Relaxed structures from a DFT study of gaseous Si(NMe2)(OH); name: (dimethylamido)(hydroxo)silicon

They can include metastable forms and fragments. An ion may have rearranged or come apart. Learned potentials proposed many of the starting structures.

The neutral form of Si(NMe2)(OH) (2 C, 7 H, 1 N, 1 O and 1 Si atoms, singlet), relaxed in ωB97X-D3(BJ):
12
pbc="F F F"
Si 1.015 0.621 -1.361
C -0.329 -1.057 0.492
N 0.012 0.255 -0.029
C -0.603 1.347 0.706
H -1.414 -1.216 0.458
H -0.008 -1.153 1.536
H 0.158 -1.831 -0.099
H -0.315 2.305 0.266
H -0.285 1.342 1.756
H -1.697 1.272 0.682
O 1.44 -0.929 -1.824
H 2.026 -0.958 -2.583

The cation of Si(NMe2)(OH) (2 C, 7 H, 1 N, 1 O and 1 Si atoms, charge +1, doublet), relaxed in ωB97X-D3(BJ):
12
pbc="F F F"
Si 0.249 -1.603 0.398
C -0.326 1.067 0.613
N 0.058 -0.095 -0.213
C 0.26 0.193 -1.644
H -0.456 0.772 1.653
H 0.46 1.822 0.547
H -1.263 1.477 0.234
H 1.057 0.931 -1.755
H 0.54 -0.713 -2.184
H -0.665 0.586 -2.068
O 0.006 -1.809 1.958
H 0.08 -2.629 2.461
